Relaxed surfaces of MgInZnCu3 (R3m)

Miller indices refer to the conventional cell with roughly a = 5.0 Å, c = 12.1 Å. A slab's termination, or an adsorbate's site, needn't be the most stable one. Unless it was free, the lattice is the bulk crystal's, which may come from another functional.

A (10-11) slab (6 Cu, 2 In, 2 Mg and 2 Zn atoms), relaxed in RPBE with the first 6 atoms held:
12
Lattice="5.0772 0 0 -2.4751 4.433 0 0 0 21.141" pbc="T T F"
Zn 1.236 2.255 5.741
Cu 2.481 0.055 6.045
Cu 3.764 2.24 6.045
Mg 5.07 0.004 7.495
Cu 0.053 2.949 8.011
In 2.585 1.463 8.533
Cu 0.083 1.428 10.065
Cu 1.396 3.665 10.065
Zn -1.159 3.661 10.186
Mg 2.661 1.419 11.795
Cu -2.431 4.407 12.235
In 0.174 2.878 12.733

A (10-11) slab (6 Cu, 2 In, 2 Mg and 2 Zn atoms), relaxed in RPBE with the first 6 atoms held:
12
Lattice="5.0772 0 0 -2.4751 4.433 0 0 0 21.141" pbc="T T F"
In 0.128 2.905 5.921
Cu -2.425 4.404 6.411
Mg 2.633 1.435 6.851
Cu 0.053 1.456 8.533
Zn -1.191 3.679 8.531
Cu 1.356 3.677 8.533
In 2.572 1.471 10.054
Cu 0.086 2.929 10.637
Mg 5.043 0.02 11.267
Cu 2.476 0.059 12.584
Cu 3.758 2.242 12.584
Zn 1.238 2.254 12.906

A (10-11) slab with H added as an adsorbate (6 Cu, 1 H, 2 In, 2 Mg and 2 Zn atoms), relaxed in RPBE with the first 6 atoms held:
13
Lattice="5.0772 0 0 -2.4751 4.433 0 0 0 21.141" pbc="T T F"
In 0.128 2.905 5.921
Cu -2.425 4.404 6.411
Mg 2.633 1.435 6.851
Cu 0.053 1.456 8.533
Zn -1.191 3.679 8.531
Cu 1.356 3.677 8.533
In 2.572 1.471 10.059
Cu 0.08 2.933 10.676
Mg 5.054 0.013 11.218
Cu 2.476 0.051 12.636
Cu 3.765 2.246 12.636
Zn 1.193 2.28 12.913
H 2.681 1.407 13.676

A (10-11) slab with H added as an adsorbate (6 Cu, 1 H, 2 In, 2 Mg and 2 Zn atoms), relaxed in RPBE with the first 6 atoms held:
13
Lattice="5.0772 0 0 -2.4751 4.433 0 0 0 21.141" pbc="T T F"
Zn 1.236 2.255 5.741
Cu 2.481 0.055 6.045
Cu 3.764 2.24 6.045
Mg 5.07 0.004 7.495
Cu 0.053 2.949 8.011
In 2.585 1.463 8.533
Cu 0.068 1.443 10.122
Cu 1.374 3.674 10.117
Zn -1.177 3.672 10.153
Mg 2.722 1.385 11.704
Cu -2.444 4.412 12.298
In 0.313 2.798 12.859
H -1.406 3.733 13.361

A (10-11) slab with H added as an adsorbate (6 Cu, 1 H, 2 In, 2 Mg and 2 Zn atoms), relaxed in RPBE with the first 6 atoms held:
13
Lattice="5.0772 0 0 -2.4751 4.433 0 0 0 21.141" pbc="T T F"
Zn 1.236 2.255 5.741
Cu 2.481 0.055 6.045
Cu 3.764 2.24 6.045
Mg 5.07 0.004 7.495
Cu 0.053 2.949 8.011
In 2.585 1.463 8.533
Cu 0.098 1.424 10.045
Cu 1.407 3.653 10.045
Zn -1.144 3.652 10.258
Mg 2.626 1.439 11.743
Cu -2.447 4.416 12.276
In 0.101 2.921 12.943
H 3.967 0.651 13.214

A (10-11) slab with CH3 added as an adsorbate (1 C, 6 Cu, 3 H, 2 In, 2 Mg and 2 Zn atoms), relaxed in RPBE with the first 6 atoms held:
16
Lattice="5.0772 0 0 -2.4751 4.433 0 0 0 21.141" pbc="T T F"
In 0.128 2.905 5.921
Cu -2.425 4.404 6.411
Mg 2.633 1.435 6.851
Cu 0.053 1.456 8.533
Zn -1.191 3.679 8.531
Cu 1.356 3.677 8.533
In 2.567 1.474 9.983
Cu 0.239 2.84 10.695
Mg 4.994 0.05 11.208
Cu 2.391 0.121 12.419
Cu 3.663 2.287 12.42
Zn 1.111 2.335 13.183
C 1.36 2.186 15.186
H 0.837 1.286 15.536
H 2.417 2.13 15.474
H 0.904 3.077 15.64

A (10-11) slab with CH3 added as an adsorbate (1 C, 6 Cu, 3 H, 2 In, 2 Mg and 2 Zn atoms), relaxed in RPBE with the first 6 atoms held:
16
Lattice="5.0772 0 0 -2.4751 4.433 0 0 0 21.141" pbc="T T F"
In 0.128 2.905 5.921
Cu -2.425 4.404 6.411
Mg 2.633 1.435 6.851
Cu 0.053 1.456 8.533
Zn -1.191 3.679 8.531
Cu 1.356 3.677 8.533
In 2.606 1.454 10.049
Cu -0.027 2.97 10.679
Mg -2.444 4.416 11.209
Zn 1.295 2.227 12.644
Cu 2.567 0.03 12.698
Cu 3.83 2.143 12.752
C 3.187 1.189 14.562
H 2.613 0.284 14.85
H 4.201 1.045 14.959
H 2.707 2.027 15.089

A (10-11) slab with CH3 added as an adsorbate (1 C, 6 Cu, 3 H, 2 In, 2 Mg and 2 Zn atoms), relaxed in RPBE with the first 6 atoms held:
16
Lattice="5.0772 0 0 -2.4751 4.433 0 0 0 21.141" pbc="T T F"
In 0.128 2.905 5.921
Cu -2.425 4.404 6.411
Mg 2.633 1.435 6.851
Cu 0.053 1.456 8.533
Zn -1.191 3.679 8.531
Cu 1.356 3.677 8.533
In 2.588 1.461 10.045
Cu 0.05 2.95 10.677
Mg 5.073 0.003 11.204
Cu 2.519 0.045 12.644
Cu 3.791 2.211 12.645
Zn 1.268 2.237 12.754
C 2.698 1.398 14.486
H 2.722 0.354 14.847
H 3.624 1.878 14.849
H 1.866 1.89 15.015
